Relaxed structures: PtGa2 with Al on 3 of 14 Ga sites

The cell and atoms relaxed within their starting symmetry. The learned potential PET-MAD chose the sites of any additives.

The crystal (Al3Ga11Pt7), relaxed in r2SCAN:
21
Lattice="7.2582 0.0028 -0.0013 -1.207 7.1532 -0.0016 -1.2115 -1.433 7.0135" pbc="T T T"
Al 1.213 6.336 0.247
Ga 6.059 4.712 0.753
Pt 1.212 3.898 0.998
Ga 3.628 3.061 1.243
Ga 1.213 1.413 1.758
Pt 3.618 0.603 2.007
Ga 6.047 -0.201 2.261
Ga 2.414 5.322 2.755
Pt 4.846 4.507 3.013
Ga 0.001 3.687 3.258
Ga 4.835 2.047 3.76
Pt 0.02 1.203 4.013
Al 2.418 0.406 4.257
Al -1.208 5.928 4.759
Pt 1.178 5.13 5.019
Ga 3.633 4.299 5.255
Ga 1.21 2.656 5.759
Pt 3.623 1.831 5.997
Ga -1.205 1.012 6.259
Ga 3.618 -0.617 6.752
Pt -2.394 5.717 6.996
